Relaxed structures: amorphous Hf58Ti25Y17 oxide

A learned potential made each cell by melting and quenching, and DFT then relaxed it at 0 K.

A cell of the glass, with its volume free (Hf20O67Ti9Y6), relaxed in r2SCAN+rVV10:
102
Lattice="10.6968 0 0 0 10.6968 0 0 0 10.6968" pbc="T T T"
O 8.185 1.72 0.239
O 5.233 6.71 0.184
Hf 3.183 6.894 0.369
Hf 0.946 3.277 0.535
Hf 6.409 1.144 0.701
O 1.24 0.881 0.757
Hf 5.324 4.413 0.793
Y 9.771 0.45 1.002
Hf 2.251 9.905 1.115
O 1.164 5.14 1.319
O 7.551 7.34 1.276
Hf 6.013 8.513 1.284
O 3.947 8.657 1.339
O 5.009 2.489 1.453
O 3.677 5.206 1.507
Hf 8.516 3.561 1.611
O 9.19 5.578 1.673
Hf 0.148 6.92 1.931
O 0.387 9.184 1.9
O 10.264 2.549 2.016
O 6.69 10.295 2.038
O 6.625 4.846 2.218
O 2.259 7.135 2.231
O 2.236 2.851 2.343
O 7.388 2.115 2.511
O 2.899 10.387 2.966
Hf 2.372 4.96 3.108
Hf 7.745 6.283 3.073
O 9.401 0.022 3.182
Hf 3.963 2.14 3.211
O 9.372 7.672 3.192
O 5.47 7.814 3.225
Hf 3.444 8.37 3.525
Y 0.789 1.532 3.708
O 8.653 4.548 3.73
Hf 7.41 0.587 3.783
O 0.536 5.841 3.764
Ti 10.338 9.182 3.848
O 5.356 0.954 4.007
O 4.136 3.97 3.951
O 1.399 8.386 4.112
O 7.284 9.374 4.516
O 1.359 3.646 4.568
O 2.986 6.445 4.616
O 9.687 2.19 4.823
Hf 10.129 4.248 4.987
O 6.921 6.412 4.986
O 2.928 1.709 5.072
O 0.523 10.533 5.064
Ti 1.162 6.947 5.323
Ti 6.238 8.203 5.283
O 4.385 9.066 5.39
O 10.108 8.225 5.535
O 7.275 1.347 5.68
Y 5.012 4.996 5.774
Y 4.881 0.942 6.156
O 0.006 5.824 6.224
Ti 2.152 3.008 6.261
Ti 8.784 1.874 6.441
O 8.874 3.989 6.538
O 5.416 2.988 6.792
O 3 4.544 6.847
O 4.671 6.963 6.847
O 1.88 8.15 6.778
O 7.154 8.22 6.837
Hf 0.169 9.653 6.803
O 0.442 2.847 6.895
Y 8.509 6.442 6.915
O 9.268 0.144 7.114
Ti 3.628 8.546 7.116
O 6.531 5.228 7.601
O 3.518 10.414 7.623
O 6.086 10.581 7.705
O 2.877 2.254 7.833
O 9.864 8.238 8.08
O 8.281 2.434 8.262
Hf 6.427 3.268 8.475
Hf 10.022 3.67 8.525
Y 7.854 9.503 8.498
O 9.253 5.514 8.66
O 0.962 10.138 8.653
Ti 2.885 4.245 8.825
Hf 5.435 6.521 8.769
O 4.544 8.482 8.843
O 1.151 4.499 9.132
Ti 4.887 10.392 9.061
O 3.232 6.11 9.213
Hf 2.026 1.13 9.252
O 7.304 7.271 9.254
O 4.903 4.395 9.414
O 5.638 1.659 9.549
O 0.251 2.062 9.564
Ti 0.039 8.635 9.639
O 9.372 9.682 10.182
O 3.442 0.097 10.327
O 2.74 2.933 10.251
O 6.247 9.884 10.338
Hf 8.515 6.037 10.423
O 7.2 4.338 10.5
O 1.807 8.349 10.482
O 9.716 3.991 10.607
O 10.222 7.154 10.676

A cell of the glass, with its volume free (Hf20O65Ti8Y6), relaxed in r2SCAN+rVV10:
99
Lattice="10.7397 0 0 0 10.7397 0 0 0 10.7397" pbc="T T T"
O 1.633 2.593 0.103
Hf 0.067 9.26 0.239
O 0.576 7.32 0.326
O 4.759 2.05 0.509
Ti 10.631 2.659 0.499
Ti 4.423 8.78 0.545
Hf 3.001 1.099 0.647
O 6.24 8.372 0.672
O 8.907 6.449 0.845
O 6.131 4.442 1.056
Ti 8.149 4.621 1.141
O 10.289 0.983 1.216
O 8.784 9.287 1.163
O 2.143 5.415 1.307
O 10.044 4.155 1.417
Ti 8.249 0.799 1.507
O 7.935 2.663 1.461
Hf 4.111 5.388 1.713
O 3.637 7.495 1.702
O 3.802 10.045 1.922
Hf 5.849 2.542 2.176
O 0.781 9.41 2.195
O 6.589 0.603 2.275
Y 0.26 5.992 2.285
Hf 7.988 7.683 2.255
O 2.069 1.604 2.585
O 4.045 3.59 2.617
O 7.894 5.509 2.792
Hf 2.553 8.612 3.045
Hf 0.485 0.409 3.15
O 5.214 6.042 3.257
O 9.138 0.562 3.363
O 9.571 7.781 3.358
O 6.647 8.333 3.572
Y 5.426 10.166 3.677
O 4.758 1.549 3.838
O 6.803 3.194 3.874
O 1.439 7.212 3.906
Ti 3.019 2.736 4
O 1.708 3.959 4.152
O 2.115 10.208 4.193
O 4.086 8.452 4.408
O 9.657 3.13 4.538
O 9.963 5.523 4.517
Hf 8.135 4.535 4.568
Ti 5.501 7.069 4.62
O 6.997 0.47 5.042
O 0.129 0.672 5.178
Hf 8.966 1.364 5.215
Hf 10.39 7.429 5.19
O 7.08 6.065 5.394
O 2.627 1.632 5.532
Hf 5.805 2.26 5.487
O 4.366 3.6 5.495
Hf 0.482 4.266 5.719
O 4.326 6.322 5.857
Ti 1.878 0.082 5.954
O 0.732 8.969 6.029
O 7.66 2.965 6.261
O 0.807 6.206 6.319
O 6.382 8.533 6.345
Y 2.614 7.584 6.362
O 9.159 8.005 6.726
Ti 6.811 10.264 6.786
O 8.671 0.102 6.931
O 5.449 0.88 6.923
O 10.31 2.953 7.045
O 2.093 3.93 6.957
O 3.103 9.702 6.988
Hf 3.923 4.764 7.154
Hf 7.36 6.896 7.261
O 8.8 5.341 7.53
Hf 10.254 9.619 7.591
O 0.975 0.348 7.739
O 5.924 5.653 8.048
O 2.961 6.283 8.109
Hf 8.622 3.429 8.153
Y 1.352 2.632 8.519
O 4.444 3.486 8.617
O 6.508 10.052 8.58
O 0.881 8.621 8.835
O 6.884 2.802 8.922
Hf 2.578 9.939 8.936
O 3.028 1.235 9.147
Y 5.352 1.263 9.138
O 7.887 7.564 9.09
O 0.805 5.072 9.419
Y 9.732 6.28 9.503
O 9.474 9.729 9.476
O 9.943 2.62 9.589
Hf 5.867 4.479 9.652
O 3.245 8.185 9.941
O 8.077 4.716 9.961
Hf 2.269 6.285 10.05
Hf 7.565 9.314 10.1
O 4.305 10.332 10.249
O 4.216 5.533 10.444
O 7.501 0.539 10.628
O 1.603 10.472 10.694

A cell of the glass, with its volume free (Hf20O67Ti9Y6), relaxed in r2SCAN+rVV10:
102
Lattice="10.8831 0 0 0 10.8831 0 0 0 10.8831" pbc="T T T"
O 6.67 1.147 0.439
O 4.97 2.963 0.35
O 8.037 6.267 0.408
Hf 7.154 3.145 0.663
Hf 10.696 3.298 0.699
O 9.698 9.007 0.75
Hf 10.697 10.806 1.069
Ti 3.545 4.205 1.19
Hf 9.681 7.098 1.15
O 5.641 8.731 1.232
O 2.762 0.924 1.301
Hf 4.827 1.1 1.348
O 1.775 3.785 1.53
O 3.901 5.823 1.81
O 0.612 6.634 1.768
Y 6.103 6.565 1.781
Y 2.464 7.784 1.811
O 0.121 1.736 1.95
O 6.71 4.493 2.079
O 9.928 4.592 2.106
O 7.985 2.266 2.293
O 0.98 9.652 2.423
O 3.98 2.803 2.626
O 8.462 7.296 2.819
O 9.509 10.665 2.945
O 5.636 0.427 3.026
Hf 1.881 2.08 3.053
Hf 0.514 5.28 3.482
O 3.436 8.906 3.565
Hf 7.882 0.879 3.735
Y 8.2 4.093 3.731
O 5.793 7.592 3.685
O 2.037 6.613 3.822
O 7.318 9.709 4.037
Ti 0.057 10.095 3.969
O 1.311 3.635 4.09
Hf 5.256 9.637 4.231
O 0.728 0.834 4.332
Ti 7.539 7.822 4.272
O 9.36 2.347 4.432
Hf 4.652 2.88 4.593
O 3.058 1.6 4.704
O 6.591 2.388 4.697
O 9.89 5.313 4.798
Ti 2.321 8.095 4.835
O 4.546 4.728 4.857
O 0.441 8.405 4.943
O 7.311 5.949 4.983
O 5.033 0.143 5.698
O 8.185 0.727 5.875
O 8.573 8.046 5.94
O 5.886 8.505 5.907
O 10.245 10.353 5.86
Hf 10.218 1.471 5.952
O 2.572 9.764 6.005
Y 5.198 6.309 6.068
O 3.148 7.298 6.215
Hf 8.766 5.837 6.449
Hf 3.105 0.775 6.581
Hf 6.469 1.303 6.655
O 7.956 3.912 6.75
Ti 10.307 8.688 6.66
O 4.639 2.389 6.79
O 1.23 1.523 6.908
O 10.496 6.813 7.033
O 1.081 4.422 7.489
O 7.085 6.667 7.546
Hf 7.11 8.737 7.464
Hf 2.755 8.631 7.771
O 9.864 2.374 7.866
O 6.45 10.563 7.86
O 4.649 5.37 8.057
O 0.672 9.008 8.063
O 9.074 9.179 8.172
O 3.07 10.524 8.378
O 6.998 2.06 8.512
Hf 0.972 2.779 8.534
Ti 8.386 3.433 8.454
O 4.557 8.064 8.468
O 9.069 5.27 8.573
Hf 0.389 5.863 8.662
O 2.148 6.845 8.731
Y 4.778 3.368 8.906
O 2.908 2.136 8.954
Ti 3.846 6.337 9.414
Hf 7.216 6.245 9.531
O 6.822 4.275 9.649
O 6.904 8.594 9.579
Ti 10.379 9.138 9.634
Y 7.528 0.07 9.726
O 0.447 4.31 9.974
O 10.372 7.278 9.998
Hf 2.49 0.478 10.168
O 3.391 4.733 10.246
O 9.615 10.847 10.16
O 0.752 1.654 10.351
O 8.934 3.014 10.547
O 5.473 6.566 10.47
Ti 5.045 8.771 10.482
O 1.116 9.881 10.547
O 4.48 10.66 10.628
O 3.373 7.966 10.727

A cell of the glass, with its volume free (Hf20O65Ti8Y6), relaxed in r2SCAN+rVV10:
99
Lattice="10.6498 0 0 0 10.6498 0 0 0 10.6498" pbc="T T T"
O 0.125 9.146 0.003
Ti 4.846 6.162 0.504
Hf 5.322 9.538 0.457
Hf 5.555 2.866 0.551
O 3.05 6.206 0.841
O 0.18 6.35 0.8
Ti 7.882 0.579 0.928
O 5.953 0.819 1.008
O 5.687 7.692 1.255
O 7.712 2.508 1.359
O 0.143 3.23 1.38
O 8.35 7.467 1.45
O 1.436 1.032 1.613
O 2.959 3.327 1.561
Hf 1.606 4.899 1.564
O 5.856 5.133 1.714
O 9.461 0.134 1.803
Hf 0.739 9.829 1.844
O 2.25 8.567 2.053
O 4.352 9.977 2.212
Ti 9.816 6.628 2.314
O 5.313 2.642 2.633
Hf 6.825 6.792 2.715
O 7.204 10.247 2.688
Ti 0.132 1.992 2.864
O 8.41 5.444 2.884
O 10.328 8.336 2.862
O 0.36 5.449 3.188
Hf 5.582 0.627 3.296
Y 7.306 3.646 3.4
Ti 3.481 8.842 3.415
Hf 3.463 3.036 3.49
O 2.804 4.977 3.593
O 4.416 7.319 3.554
Hf 8.865 9.577 3.564
O 9.187 2.296 3.728
O 0.286 0.134 3.752
O 1.363 2.88 3.885
O 7.72 8.017 4.119
O 3.702 1.214 4.186
O 6.279 5.78 4.462
O 6.707 1.716 4.683
O 4.955 9.818 4.709
O 2.373 9.474 4.847
Hf 4.208 5.866 4.933
O 4.637 3.792 5.035
Hf 1.065 4.775 4.992
O 8.909 10.463 5.312
O 2.237 6.408 5.612
O 10.524 8.358 5.599
Ti 3.61 0.023 5.697
Hf 8.706 1.764 5.746
O 7.751 3.675 5.849
Hf 0.467 10.207 5.779
O 10.286 3.255 5.858
O 10.305 5.838 6.106
Y 7.041 7.287 6.06
Hf 5.844 2.761 6.405
O 1.935 0.973 6.458
O 4.891 6.908 6.515
O 1.97 4.074 6.702
Ti 9.108 4.659 6.84
O 4.53 1.356 6.852
Hf 0.933 7.359 6.992
O 10.136 0.941 7.15
O 7.311 1.393 7.263
O 3.641 9.646 7.332
Hf 0.856 2.527 7.467
O 7.747 5.772 7.519
O 5.373 4.244 7.629
O 6.502 8.764 7.579
O 0.962 9.337 7.685
O 9.797 3.83 8.239
Hf 4.591 8.088 8.158
O 2.767 6.92 8.283
Y 3.236 4.669 8.473
O 9.006 9.308 8.527
Hf 7.323 10.4 8.532
Hf 3.612 0.692 8.611
O 2.62 2.51 8.558
O 0.098 6.948 8.751
Ti 6.609 4.975 9.034
Hf 10.618 10.507 9.059
O 5.369 10.478 9.207
O 5.641 6.638 9.393
O 0.262 1.929 9.465
O 6.868 3.191 9.636
O 2 0.164 9.677
O 8.61 0.955 9.884
Y 8.966 7.502 9.939
O 8.103 5.38 10.05
O 3.881 8.536 10.079
O 1.732 4.299 10.187
O 4.788 4.507 10.157
Y 1.796 7.62 10.196
Y 9.124 3.282 10.303
O 4.031 1.791 10.391
Hf 1.984 2.256 10.64
O 7.308 9.552 10.564

A cell of the glass, with its volume free (Hf20O67Ti9Y6), relaxed in r2SCAN+rVV10:
102
Lattice="10.8339 0 0 0 10.8339 0 0 0 10.8339" pbc="T T T"
O 7.902 1.415 0.316
O 6.783 3.623 0.277
Hf 4.757 7.608 0.36
O 2.553 0.177 0.458
O 9.575 4.097 0.532
O 9.267 7.002 0.607
Hf 7.877 5.259 0.687
O 1.388 4.979 0.891
O 6.391 6.577 1.056
O 8.047 9.685 1.246
Hf 3.299 4.435 1.518
O 6.014 0.304 1.566
Y 9.555 0.79 1.62
Ti 6.505 2.204 1.557
O 3.688 6.411 1.69
O 0.718 8.073 1.889
O 3.453 2.228 2.101
O 5.219 8.619 2.142
Ti 2.271 0.839 2.16
Hf 9.297 8.245 2.241
O 5.126 4.185 2.318
O 0.668 1.523 2.436
O 8.239 2.599 2.406
Ti 6.518 9.66 2.706
Y 0.891 5.992 2.832
O 7.831 5.296 2.958
Y 5.636 6.31 3.117
O 10.318 9.873 3.07
O 2.468 10.115 3.171
O 5.939 2.053 3.378
O 2.43 4.284 3.419
O 7.568 8.166 3.415
Ti 8.685 3.846 3.598
O 8.205 0.303 3.745
O 10.504 4.282 3.693
O 9.993 7.102 3.724
Ti 1.266 8.915 3.685
Hf 4.321 3.113 3.993
O 5.712 10.379 4.207
O 2.03 7.339 4.254
O 5.067 4.793 4.797
O 4.706 7.554 4.788
Hf 1.054 3.396 4.92
Hf 9.884 10.825 4.885
Hf 6.817 1.17 5.049
O 2.693 2.158 4.977
O 7.794 3.217 5.092
O 10.473 1.91 5.159
Y 8.447 7.201 5.36
O 0.75 9.638 5.371
O 5.146 2.33 5.828
Hf 5.142 9.258 5.817
O 1.982 4.988 5.929
Hf 3.313 6.617 5.914
O 9.182 9.216 5.936
O 8.54 0.864 6.287
O 3.427 10.167 6.369
O 10.546 4.023 6.501
Hf 6.169 4.139 6.519
O 7.272 5.761 6.541
O 6.211 0.012 6.638
O 6.846 8.405 6.561
Hf 3.246 1.309 6.801
Ti 9.367 2.585 6.84
O 10.087 6.971 6.83
O 4.527 5.455 7.124
O 1.847 7.408 7.107
Hf 0.154 8.766 7.21
O 1.357 1.381 7.295
Hf 0.648 5.632 7.429
O 4.373 8.058 7.413
O 7.71 2.999 7.492
Hf 7.921 9.972 7.493
O 9.926 10.339 7.993
Y 6.331 6.943 8.243
O 3.525 2.624 8.293
Ti 3.275 9.304 8.352
O 5.799 3.799 8.547
O 1.5 9.834 8.515
O 9.779 2.278 8.63
O 3.842 0.16 8.714
O 8.234 8.268 8.713
Hf 3.902 4.605 8.876
O 1.884 4.915 8.877
O 7.369 0.372 9.028
Hf 0.321 0.819 8.964
O 10.218 5.332 9.016
O 0.082 7.869 9.24
Hf 7.134 2.454 9.417
Ti 9.304 6.997 9.525
O 7.769 5.829 9.603
O 4.755 6.232 9.727
O 3.226 8.499 10.044
Hf 3.487 1.629 10.128
O 1.346 2.271 10.09
O 5.938 9.035 10.178
Hf 0.384 4.075 10.281
O 5.523 1.5 10.39
O 3.775 3.601 10.636
Ti 6.78 10.55 10.721
Y 1.218 9.031 10.774
O 10.651 10.722 10.752

A cell of the glass, with its volume free (Hf20O67Ti9Y6), relaxed in r2SCAN+rVV10:
102
Lattice="10.7417 0 0 0 10.7417 0 0 0 10.7417" pbc="T T T"
Hf 3.461 1.268 0.132
Hf 7.93 2.987 0.092
O 1.62 0.171 0.181
O 1.488 2.624 0.289
O 1.945 5.306 0.315
O 9.707 10.419 0.447
Ti 0.159 1.206 0.545
O 6.128 3.877 0.5
O 4.259 6.777 0.496
O 3.942 9.864 0.574
O 1.962 7.858 0.725
O 8.091 7.755 0.752
O 5.343 1.195 1.126
O 3.667 3.167 1.275
O 8.876 4.258 1.326
O 10.401 6.73 1.267
O 7.048 9.944 1.523
Y 5.762 8.087 1.656
O 7.622 2.081 1.945
Ti 5.273 3.453 2.149
Hf 8.638 6.098 2.1
Hf 2.715 6.237 2.058
Hf 9.065 9.31 2.064
Y 2.321 9.642 2.057
O 10.675 2.015 2.214
O 2.851 1.03 2.267
Hf 1.859 2.777 2.421
O 6.646 6.245 2.42
O 4.305 5.016 2.773
O 3.833 7.795 2.815
O 0.196 9.518 2.806
Hf 6.56 0.638 2.92
O 1.646 4.675 3.161
Y 8.925 3.047 3.405
O 8.72 7.784 3.406
O 5.038 10.15 3.503
O 5.12 2.149 3.562
O 1.38 7.141 3.601
O 8.446 10.493 3.556
O 6.682 4.08 3.691
O 9.516 5.159 3.774
Hf 5.555 5.828 4.248
O 1.725 2.046 4.304
O 6.108 7.911 4.298
O 2.528 9.611 4.28
O 7.446 1.643 4.596
Hf 0.523 5.675 4.565
Ti 4.366 8.632 4.585
Y 3.635 0.816 4.693
Hf 0.696 8.868 4.678
Ti 6.195 3 5.245
O 3.967 6.898 5.409
Hf 7.996 7.778 5.359
O 10.125 7.384 5.546
Hf 8.716 0.366 5.591
O 10.018 2.418 5.578
O 4.926 4.331 5.582
O 10.505 10.319 5.626
O 7.02 6.059 5.701
O 4.426 9.691 6.039
Ti 1.191 2.235 6.073
O 7.529 9.574 6.117
O 2.474 3.462 6.224
O 5.028 1.822 6.29
O 7.529 3.457 6.431
O 1.209 5.829 6.457
O 2.163 0.765 6.621
O 1.688 8.452 6.561
O 9.444 5.01 7.022
Hf 2.912 6.774 7.197
Hf 4.105 3.277 7.346
O 8.655 1.09 7.513
O 8.34 7.243 7.506
Hf 9.36 3.019 7.584
Hf 7.388 5.273 7.573
Hf 10.385 6.67 7.636
Ti 1.689 10.001 7.613
O 0.603 2.886 7.926
Y 5.506 9.637 7.878
O 5.621 4.375 8.069
O 4.448 7.497 8.308
O 3.085 5.04 8.375
O 0.153 10.249 8.49
O 3.136 9.832 8.649
O 1.788 7.433 8.911
O 7.713 9.463 8.902
O 8.147 3.845 8.992
Hf 9.117 0.084 9.227
O 3.363 2.656 9.208
O 0.21 5.346 9.186
O 5.036 0.584 9.31
Hf 1.648 3.929 9.444
O 6.922 6.248 9.417
O 9.86 7.589 9.485
Ti 7.956 7.746 9.61
Y 4.952 5.216 9.918
O 9.815 2.003 9.97
Hf 3.478 8.314 10.013
O 5.735 8.786 10.125
O 7.49 1.07 10.158
Ti 0.644 6.745 10.514
Ti 6.079 10.708 10.647
